Relaxed structures: ZnSe/Hg0.25Zn0.4375Cd0.3125S on GaAs(001)

Each layer is strained to the substrate's lattice, and an alloy is one quasirandom cell.

Bulk Hg0.25Zn0.4375Cd0.3125S, strained in its (001) plane (5 Cd, 4 Hg, 16 S and 7 Zn atoms), relaxed in r2SCAN+rVV10:
32
Lattice="7.9917 0 0 0 7.9917 0 0 0 11.302" pbc="T T T"
Cd 4.091 4.034 0.745
Cd 7.926 4.034 0.733
Zn 7.921 7.971 0.747
Cd 4.083 7.969 0.758
S 1.883 0.001 1.998
S 2.01 3.982 2.145
S 6.131 0 2.267
S 6.009 3.995 2.401
Cd 1.942 1.942 3.622
Zn 6.037 1.963 3.611
Hg 1.943 6.04 3.621
Zn 6.039 6.028 3.589
S 4.115 1.849 4.932
S 4.127 6.124 4.911
S 7.858 1.998 5.084
S 7.856 5.995 5.055
Hg 4.066 3.995 6.316
Zn 7.925 4.016 6.322
Zn 4.072 7.966 6.319
Zn 7.93 7.975 6.321
S 2.004 7.98 7.457
S 1.867 3.997 7.607
S 5.999 7.881 7.661
S 6.14 4.116 7.804
Hg 1.929 1.934 9.108
Cd 6.027 1.957 9.093
Hg 1.947 6.046 9.144
Zn 6.03 6.045 9.11
S 4.134 6.003 10.462
S 4.004 2.004 10.569
S 7.839 6.128 10.603
S 7.948 1.881 10.715

A superlattice of the two layers (9 Cd, 5 Hg, 24 S, 24 Se and 34 Zn atoms), relaxed in r2SCAN:
96
Lattice="7.9917 0 0 0 7.9917 0 0 0 33.8864" pbc="T T T"
Zn 4.049 0.013 0.734
Zn 4.051 3.975 0.69
Zn 7.958 3.975 0.738
Zn 7.955 0.016 0.75
Se 2.01 0 2.092
Se 2.019 3.989 2.075
Se 5.998 0.005 2.195
Se 5.993 3.983 2.175
Zn 2.013 1.999 3.506
Zn 2.014 5.986 3.499
Zn 6.001 2 3.586
Zn 6.002 5.984 3.567
Se 0.029 5.993 4.94
Se 3.99 5.993 4.945
Se 0.031 2 4.95
Se 3.986 1.999 4.955
Zn 0.018 4 6.354
Zn 3.995 3.999 6.355
Zn 0.018 7.99 6.356
Zn 3.996 7.989 6.357
Se 2.008 0.003 7.773
Se 6 0.003 7.758
Se 2.007 4.001 7.767
Se 6.001 4 7.751
Zn 2.011 2.007 9.174
Zn 5.996 2.007 9.168
Zn 2.01 5.995 9.174
Zn 5.995 5.994 9.168
Se 0.008 2.009 10.568
Se 4.001 2.015 10.588
Se 0.007 5.997 10.566
Se 4 5.987 10.586
Zn 0.015 0.006 11.965
Zn 3.991 0.004 11.976
Zn 0.014 4.006 11.979
Zn 3.99 4.003 12.025
Se 1.996 0 13.388
Se 1.979 4.001 13.43
Se 6.019 4.003 13.395
Se 6.004 7.99 13.353
Zn 1.972 1.979 14.823
Zn 6.015 1.98 14.768
Zn 1.972 6.016 14.834
Zn 6.016 6.016 14.787
Se 4.018 2 16.141
Se 7.962 1.906 16.232
Se 4.015 5.994 16.161
Se 7.966 6.091 16.252
Cd 4.066 0.009 17.834
Zn 7.943 0.013 17.784
Cd 4.07 3.988 17.833
Cd 7.942 3.991 17.807
S 1.871 0.042 19.08
S 2.003 3.957 19.246
S 6.14 0.009 19.304
S 6.01 3.986 19.455
Zn 6.032 6.03 20.632
Cd 1.932 1.942 20.744
Zn 6.033 1.96 20.672
Hg 1.93 6.049 20.666
S 4.122 1.851 22.008
S 4.12 6.128 21.957
S 7.843 5.994 22.107
S 7.836 1.996 22.163
Hg 4.049 4.008 23.381
Zn 7.912 4.021 23.386
Zn 4.066 7.961 23.378
Zn 7.915 7.965 23.382
S 1.992 7.971 24.515
S 1.851 3.994 24.674
S 5.989 7.876 24.723
S 6.128 4.113 24.869
Hg 1.9 1.921 26.168
Cd 6.014 1.952 26.158
Hg 1.925 6.042 26.214
Zn 6.021 6.042 26.168
S 4.123 6.003 27.509
S 3.985 1.996 27.624
S 7.821 6.137 27.671
S 7.931 1.866 27.793
Cd 4.094 4.033 29.087
Cd 7.916 4.035 29.087
Cd 4.071 7.962 29.108
Zn 7.907 7.965 29.146
S 1.886 7.96 30.377
S 2.01 4.01 30.474
S 6.092 7.981 30.657
S 6.001 4.002 30.752
Cd 1.985 1.96 31.917
Zn 6.021 1.974 31.97
Hg 1.987 6.02 32.022
Zn 6.022 6.014 31.978
S 4.104 1.975 33.322
S 7.897 1.989 33.364
S 4.136 6.009 33.371
S 7.865 5.997 33.414
